Relaxed surfaces of K3PdH3 (P42/mnm)

Miller indices refer to the conventional cell with roughly a = 10.7 Å, c = 10.5 Å. A slab's termination, or an adsorbate's site, needn't be the most stable one. Unless it was free, the lattice is the bulk crystal's, which may come from another functional.

A (101) slab (48 H, 48 K and 16 Pd atoms), relaxed in r2SCAN with the first 44 atoms held:
112
Lattice="10.7443 0 0 0 14.856 0 0 0 29.8108" pbc="T T F"
K 5.417 2.745 12.786
K 10.7 10.173 12.786
H 2.74 3.03 13.004
H 2.632 10.458 13.004
Pd 0 6.743 13.08
H 1.665 6.747 13.076
Pd 5.372 6.743 13.08
H 9.08 6.739 13.084
Pd 0 14.171 13.08
H 3.707 14.175 13.076
Pd 5.372 14.171 13.08
H 7.037 14.166 13.084
H 8.112 3.027 13.157
H 8.004 10.455 13.157
K 0.045 3.313 13.375
K 5.327 10.741 13.375
H 0 0.474 14.294
H 5.372 7.902 14.294
K 3.156 5.14 14.611
K 7.57 5.154 14.598
K 2.216 12.568 14.611
K 8.547 12.582 14.598
K 2.688 1.401 15.2
K 2.684 8.829 15.2
K 8.056 1.336 15.262
K 8.06 8.764 15.262
H 5.378 4.061 15.64
H 10.738 11.489 15.64
H 1.185 3.715 15.972
H 4.187 11.142 15.972
K 0.045 6.29 16.493
K 5.327 13.718 16.493
Pd 0 2.857 16.79
Pd 5.372 2.857 16.79
H 8.112 6.495 16.788
H 2.74 6.648 16.792
Pd 0 10.285 16.79
Pd 5.372 10.285 16.79
H 8.004 13.923 16.788
H 2.632 14.076 16.792
K 5.417 6.852 17.087
K 10.7 14.28 17.087
H 9.559 2 17.609
H 6.557 9.428 17.609
K 2.411 2.25 8.077
K 8.132 2.263 8.1
K 2.961 9.678 8.077
K 7.985 9.691 8.1
H 10.292 4.322 8.413
H 5.824 11.75 8.413
H 4.19 4.014 8.651
H 1.182 11.442 8.651
H 7.855 7.115 9.15
H 8.262 14.543 9.15
K 5.281 6.426 9.178
H 2.676 7.22 9.199
K 0.091 13.854 9.178
H 2.696 14.648 9.199
Pd 5.319 3.095 9.46
K 10.635 6.993 9.486
Pd 0.053 10.523 9.46
K 5.482 14.421 9.486
Pd 10.636 3.26 9.652
Pd 5.48 10.688 9.652
H 6.486 2.202 10.261
H 9.631 9.63 10.261
H 0.188 2.159 10.857
K 2.589 4.812 10.929
H 5.185 9.587 10.857
K 2.784 12.24 10.929
K 8.042 4.791 10.973
K 8.074 12.219 10.973
K 8.568 0.972 11.545
K 7.548 8.4 11.545
K 2.306 0.91 11.584
K 3.066 8.338 11.584
H 5.358 5.577 11.868
H 0.014 13.005 11.868
H 5.312 1.648 17.947
H 0.06 9.076 17.947
K 2.554 4.328 18.218
K 8.043 4.296 18.238
K 8.073 11.724 18.238
K 2.818 11.756 18.218
K 2.912 0.618 19.106
K 7.647 0.676 19.065
H 10.55 5.122 19.068
K 2.46 8.046 19.106
K 8.47 8.104 19.065
H 5.567 12.55 19.068
H 4.253 5.634 19.682
H 1.119 13.062 19.682
Pd 0.074 6.274 20.237
Pd 5.298 13.702 20.237
K 10.574 2.569 20.31
K 5.542 9.997 20.31
Pd 5.458 6.545 20.378
Pd 10.659 13.973 20.378
K 5.255 2.95 20.488
K 0.117 10.378 20.488
H 2.551 2.971 20.626
H 2.821 10.399 20.626
H 7.892 3.176 20.674
H 8.224 10.604 20.674
H 9.482 0.065 21.078
H 6.635 7.493 21.078
H 0.382 7.424 21.423
H 4.99 14.852 21.423
K 2.59 5.472 21.792
K 8.259 5.575 21.845
K 2.782 12.9 21.792
K 7.858 13.003 21.845

A (101) slab (48 H, 48 K and 16 Pd atoms), relaxed in r2SCAN with the first 50 atoms held:
112
Lattice="10.7443 0 0 0 14.856 0 0 0 30.4002" pbc="T T F"
K 10.7 3.087 12.786
K 5.417 10.515 12.786
H 2.632 3.373 13.004
H 2.74 10.801 13.004
Pd 0 7.085 13.08
H 3.707 7.09 13.076
Pd 5.372 7.085 13.08
H 7.037 7.081 13.084
Pd 0 14.513 13.08
H 1.665 14.518 13.076
Pd 5.372 14.513 13.08
H 9.08 14.509 13.084
H 8.004 3.37 13.157
H 8.112 10.798 13.157
K 5.327 3.655 13.375
K 0.045 11.083 13.375
H 5.372 0.817 14.294
H 0 8.245 14.294
K 2.216 5.482 14.611
K 8.547 5.496 14.598
K 3.156 12.91 14.611
K 7.57 12.924 14.598
K 2.684 1.744 15.2
K 2.688 9.172 15.2
K 8.06 1.679 15.262
K 8.056 9.107 15.262
H 10.738 4.404 15.64
H 5.378 11.832 15.64
H 4.187 4.057 15.972
H 1.185 11.485 15.972
K 5.327 6.633 16.493
K 0.045 14.061 16.493
Pd 0 3.2 16.79
Pd 5.372 3.2 16.79
H 8.004 6.838 16.788
H 2.632 6.99 16.792
Pd 0 10.628 16.79
Pd 5.372 10.628 16.79
H 8.112 14.266 16.788
H 2.74 14.418 16.792
K 10.7 7.195 17.087
K 5.417 14.623 17.087
H 6.557 2.343 17.609
H 9.559 9.771 17.609
H 0.006 1.996 17.94
H 5.366 9.424 17.94
K 2.684 4.721 18.318
K 2.688 12.149 18.318
K 8.06 4.657 18.38
K 8.056 12.085 18.38
K 8.058 2.571 8.026
K 2.975 2.592 8.053
K 8.168 10.01 8.118
H 6.048 4.504 8.372
H 1.135 4.298 8.629
H 4.393 11.676 8.602
H 9.911 12.19 8.903
K 0.277 6.876 9.039
K 5.284 14.114 9.017
H 2.676 0.075 9.145
H 7.81 0.067 9.125
H 8.352 7.408 9.087
K 5.488 7.251 9.172
H 2.875 7.114 9.362
Pd 0.047 3.378 9.481
Pd 5.417 10.738 9.508
K 10.595 14.757 9.519
Pd 5.534 3.566 9.653
Pd 10.491 10.994 9.916
H 9.65 2.481 10.316
H 6.462 9.764 10.375
K 2.557 12.296 10.505
K 8.166 5.144 10.838
H 5.059 2.604 10.918
K 2.794 5.055 10.919
H 0.244 9.76 10.91
K 7.935 12.556 10.94
K 2.531 8.734 11.318
K 3.038 1.171 11.522
K 7.49 1.345 11.471
K 8.573 8.706 11.504
H 0.015 5.914 11.881
H 5.336 13.369 11.859
K 2.429 0.978 18.946
K 3.114 8.417 18.948
K 8.522 0.947 18.978
K 7.639 8.444 19.006
H 10.569 13.119 19.192
H 4.29 13.465 19.776
H 9.537 6.787 19.912
H 5.611 5.702 20.069
K 10.664 10.459 20.08
K 5.65 2.698 20.21
Pd 0.384 6.761 20.431
Pd 0.155 14.166 20.443
Pd 5.576 14.281 20.439
H 2.897 3.084 20.532
K 5.416 10.866 20.492
K 0.118 3.042 20.611
H 8.245 3.447 20.765
H 1.982 6.747 20.842
H 8.087 10.891 20.773
H 2.601 10.748 20.913
Pd 5.346 7.11 20.954
H 6.822 0.298 21.103
H 0.497 0.348 21.718
K 8.095 5.893 21.885
H 5.13 8.485 21.873
K 2.728 13.475 21.917
K 3.387 5.046 22.025
K 8.411 13.322 21.994
K 2.584 8.657 22.463

A (101) slab (48 H, 48 K and 16 Pd atoms), relaxed in r2SCAN with the first 50 atoms held:
112
Lattice="10.7443 0 0 0 14.856 0 0 0 30.4002" pbc="T T F"
K 10.7 3.087 12.786
K 5.417 10.515 12.786
H 2.632 3.373 13.004
H 2.74 10.801 13.004
Pd 0 7.085 13.08
H 3.707 7.09 13.076
Pd 5.372 7.085 13.08
H 7.037 7.081 13.084
Pd 0 14.513 13.08
H 1.665 14.518 13.076
Pd 5.372 14.513 13.08
H 9.08 14.509 13.084
H 8.004 3.37 13.157
H 8.112 10.798 13.157
K 5.327 3.655 13.375
K 0.045 11.083 13.375
H 5.372 0.817 14.294
H 0 8.245 14.294
K 2.216 5.482 14.611
K 8.547 5.496 14.598
K 3.156 12.91 14.611
K 7.57 12.924 14.598
K 2.684 1.744 15.2
K 2.688 9.172 15.2
K 8.06 1.679 15.262
K 8.056 9.107 15.262
H 10.738 4.404 15.64
H 5.378 11.832 15.64
H 4.187 4.057 15.972
H 1.185 11.485 15.972
K 5.327 6.633 16.493
K 0.045 14.061 16.493
Pd 0 3.2 16.79
Pd 5.372 3.2 16.79
H 8.004 6.838 16.788
H 2.632 6.99 16.792
Pd 0 10.628 16.79
Pd 5.372 10.628 16.79
H 8.112 14.266 16.788
H 2.74 14.418 16.792
K 10.7 7.195 17.087
K 5.417 14.623 17.087
H 6.557 2.343 17.609
H 9.559 9.771 17.609
H 0.006 1.996 17.94
H 5.366 9.424 17.94
K 2.684 4.721 18.318
K 2.688 12.149 18.318
K 8.06 4.657 18.38
K 8.056 12.085 18.38
K 8.057 2.575 8.027
K 2.974 2.601 8.057
K 8.171 10.014 8.123
H 6.051 4.511 8.371
H 1.135 4.309 8.634
H 4.374 11.681 8.619
H 9.922 12.192 8.921
K 5.28 14.119 9.023
H 2.673 0.084 9.149
H 7.81 0.067 9.125
K 0.277 6.887 9.05
H 8.35 7.415 9.088
K 5.491 7.251 9.178
H 2.878 7.12 9.361
Pd 0.046 3.387 9.482
Pd 5.412 10.747 9.512
K 10.595 14.766 9.526
Pd 5.535 3.571 9.651
Pd 10.495 10.985 9.924
H 9.647 2.487 10.313
H 6.472 9.779 10.368
K 2.552 12.314 10.528
K 8.164 5.146 10.843
H 5.059 2.608 10.914
K 2.797 5.062 10.924
H 0.24 9.738 10.907
K 7.94 12.561 10.947
K 2.538 8.74 11.319
K 3.041 1.176 11.528
K 7.489 1.347 11.474
K 8.568 8.705 11.51
H 0.015 5.914 11.881
H 5.336 13.37 11.858
K 8.522 0.949 18.984
K 2.428 0.967 18.954
K 3.116 8.418 18.953
K 7.636 8.444 19.018
H 10.592 13.098 19.168
H 4.266 13.474 19.782
H 9.529 6.788 19.919
H 5.637 5.62 20.092
K 10.661 10.448 20.084
K 5.65 2.694 20.215
Pd 0.382 6.748 20.415
Pd 0.148 14.144 20.426
Pd 5.566 14.276 20.436
H 2.892 3.071 20.532
K 5.409 10.875 20.487
K 0.123 3.038 20.613
H 8.256 3.424 20.754
H 1.987 6.718 20.802
H 8.081 10.89 20.77
Pd 5.344 7.059 20.91
H 2.597 10.735 20.907
H 6.824 0.281 21.091
H 0.461 0.324 21.712
H 5.097 8.472 21.762
K 8.095 5.866 21.886
K 2.71 13.457 21.925
K 3.374 5.03 22.035
K 8.412 13.319 22.001
K 2.573 8.628 22.456

A (100) slab (24 H, 24 K and 8 Pd atoms), relaxed in r2SCAN with the first 16 atoms held:
56
Lattice="10.2596 0 0 0 10.7443 0 0 0 25.8882" pbc="T T F"
H 5.13 1.185 11.705
H 5.13 5.378 12.185
K 0 2.197 12.717
K 0 8.528 12.736
K 2.974 0.045 13.208
K 7.286 0.045 13.208
K 2.156 5.417 13.204
K 8.104 5.417 13.204
H 2.619 8.112 13.152
H 7.64 8.112 13.152
H 2.511 2.74 13.26
H 7.749 2.74 13.26
K 5.13 3.156 13.676
K 5.13 7.57 13.695
H 0 0.006 14.227
H 0 6.557 14.707
H 2.471 2.404 7.764
H 7.783 2.665 7.843
H 2.355 7.813 7.811
H 7.816 8.041 7.787
K 2.694 5.14 7.948
K 7.41 5.365 7.879
K 2.952 10.496 7.995
K 7.258 10.696 8.081
K 10.255 2.431 8.551
K 10.22 8.071 8.68
H 5.074 5.092 8.895
H 5.088 9.537 9.388
K 3.199 2.599 10.43
H 1.057 4.038 10.4
K 3.164 7.885 10.418
K 7.027 7.962 10.437
H 1.58 10.257 10.4
Pd 10.226 10.699 10.431
H 8.614 0.39 10.505
K 7.099 2.74 10.488
Pd 5.106 5.264 10.546
Pd 0.003 5.304 10.556
Pd 5.111 10.703 10.574
H 9.222 6.584 10.762
H 3.83 5.513 15.426
Pd 0.912 10.483 15.621
H 6.486 10.365 15.724
Pd 9.961 5.247 15.751
K 8.819 1.705 16.015
K 8.231 8.226 15.994
Pd 5.801 1.122 16.081
K 2.42 2.879 16.233
K 1.911 7.494 16.174
Pd 4.892 6.388 16.411
H 5.128 2.584 16.482
H 9.718 4.017 16.844
H 1.827 10.224 16.994
K 6.913 4.431 17.348
H 5.966 7.229 17.376
K 4.467 9.601 17.493

A (112) slab (72 H, 72 K and 24 Pd atoms), relaxed in r2SCAN with the first 68 atoms held:
168
Lattice="15.1947 0 0 0 18.3341 0 0 0 29.6182" pbc="T T F"
H 7.597 3.996 12.031
K 1.869 2.253 12.649
K 13.326 2.253 12.649
K 1.932 11.367 12.685
K 13.262 11.367 12.685
H 0 16.39 12.882
H 7.597 0.384 13.335
H 7.597 9.551 13.335
K 5.728 11.878 13.327
K 9.466 11.878 13.327
K 5.665 2.658 13.363
K 9.53 2.658 13.363
H 4.98 6.436 13.413
H 10.215 6.436 13.413
H 4.972 15.61 13.409
H 10.223 15.61 13.409
K 7.597 6.036 13.683
K 7.597 15.181 13.698
H 3.723 0.85 14.025
H 11.472 0.85 14.025
Pd 3.799 5.464 14.07
Pd 11.396 5.464 14.07
H 3.875 10.078 14.115
H 11.32 10.078 14.115
Pd 3.799 14.631 14.07
Pd 11.396 14.631 14.07
K 0 14.08 14.441
K 0 4.891 14.456
H 2.617 4.491 14.726
H 12.577 4.491 14.726
H 2.626 13.652 14.731
H 12.569 13.652 14.731
H 0 1.376 14.804
K 1.932 8.269 14.777
K 13.262 8.269 14.777
H 0 10.543 14.804
K 1.869 17.384 14.812
K 13.326 17.384 14.812
H 7.597 12.871 15.257
K 5.728 8.674 15.49
K 9.466 8.674 15.49
K 5.665 17.894 15.455
K 9.53 17.894 15.455
H 0 6.931 16.108
Pd 0 2.315 16.195
K 3.134 2.315 16.195
H 5.921 2.315 16.195
Pd 7.597 2.315 16.195
H 9.273 2.315 16.195
K 12.06 2.315 16.195
H 7.597 6.806 16.193
Pd 0 11.482 16.195
K 3.108 11.482 16.195
Pd 7.597 11.482 16.195
K 12.087 11.482 16.195
H 7.597 16.159 16.198
H 0 16.033 16.283
K 5.665 5.071 16.936
K 9.53 5.071 16.936
K 5.728 14.29 16.901
K 9.466 14.29 16.901
H 7.597 10.093 17.133
H 0 3.255 17.587
K 1.869 5.581 17.579
K 13.326 5.581 17.579
H 0 12.422 17.587
K 1.932 14.696 17.614
K 13.262 14.696 17.614
H 0 9.883 8.155
K 2.307 9.235 9.076
K 12.888 9.235 9.076
K 2.439 0.105 9.209
K 12.756 0.105 9.209
K 0 12.191 9.234
K 0 3.18 9.506
H 2.475 3.583 9.692
H 12.72 3.583 9.692
H 2.481 12.745 9.748
H 12.714 12.745 9.748
H 3.756 7.169 9.834
H 11.439 7.169 9.834
H 3.627 16.381 9.953
H 11.568 16.381 9.953
K 7.597 1.714 10.14
K 7.597 10.84 10.065
Pd 3.775 2.703 10.251
Pd 11.42 2.703 10.251
Pd 3.81 11.896 10.291
Pd 11.385 11.896 10.291
K 5.525 14.56 10.494
K 9.67 14.56 10.494
H 0 0.588 10.627
K 5.555 5.435 10.557
K 9.639 5.435 10.557
H 7.597 16.602 10.74
H 5.083 1.841 10.789
H 10.112 1.841 10.789
H 7.597 7.378 10.789
H 5.141 11.061 10.816
H 10.054 11.061 10.816
K 2.073 5.874 11.321
K 13.122 5.874 11.321
K 2.019 14.854 11.352
K 13.176 14.854 11.352
H 7.597 13.218 11.72
K 4.535 8.7 11.823
K 10.66 8.7 11.823
Pd 0 17.671 11.761
H 0 4.126 11.943
K 4.612 17.799 11.892
K 10.583 17.799 11.892
Pd 0 8.533 12.034
H 1.675 8.547 12.032
H 13.519 8.547 12.032
H 0 13.123 11.957
Pd 7.597 8.478 12.07
Pd 7.597 17.664 12.05
K 0 9.04 17.923
K 0 18.155 17.98
H 4.884 7.354 18.201
H 10.311 7.354 18.201
H 4.77 16.403 18.198
H 10.425 16.403 18.198
Pd 3.683 17.65 18.375
Pd 11.512 17.65 18.375
Pd 3.764 8.549 18.455
Pd 11.431 8.549 18.455
H 7.597 12.911 18.526
H 2.614 0.582 18.571
H 12.581 0.582 18.571
K 7.597 7.828 18.598
H 3.836 12.991 18.556
H 11.358 12.991 18.556
H 7.597 3.968 18.706
H 2.647 9.764 18.714
H 12.547 9.764 18.714
H 3.74 3.985 18.76
H 11.455 3.985 18.76
K 5.679 11.165 18.88
K 9.516 11.165 18.88
K 7.597 16.932 18.867
K 5.767 1.995 19.037
K 9.427 1.995 19.037
H 0 6.916 19.383
K 1.716 12 19.829
K 13.478 12 19.829
K 1.687 2.749 19.858
K 13.507 2.749 19.858
Pd 7.597 5.09 19.918
Pd 7.597 13.846 19.893
H 7.597 0.675 20.29
Pd 0 5.605 20.427
K 4.801 5.793 20.432
K 10.394 5.793 20.432
K 4.753 14.868 20.389
K 10.441 14.868 20.389
H 1.686 14.736 20.509
H 13.509 14.736 20.509
Pd 0 14.765 20.501
H 0 0.726 20.67
H 0 10.081 20.776
K 1.833 8.193 20.927
K 13.361 8.193 20.927
K 1.942 17.351 20.958
K 13.253 17.351 20.958
H 7.597 6.327 21.084
H 7.597 14.87 21.225
H 0 4.311 21.458
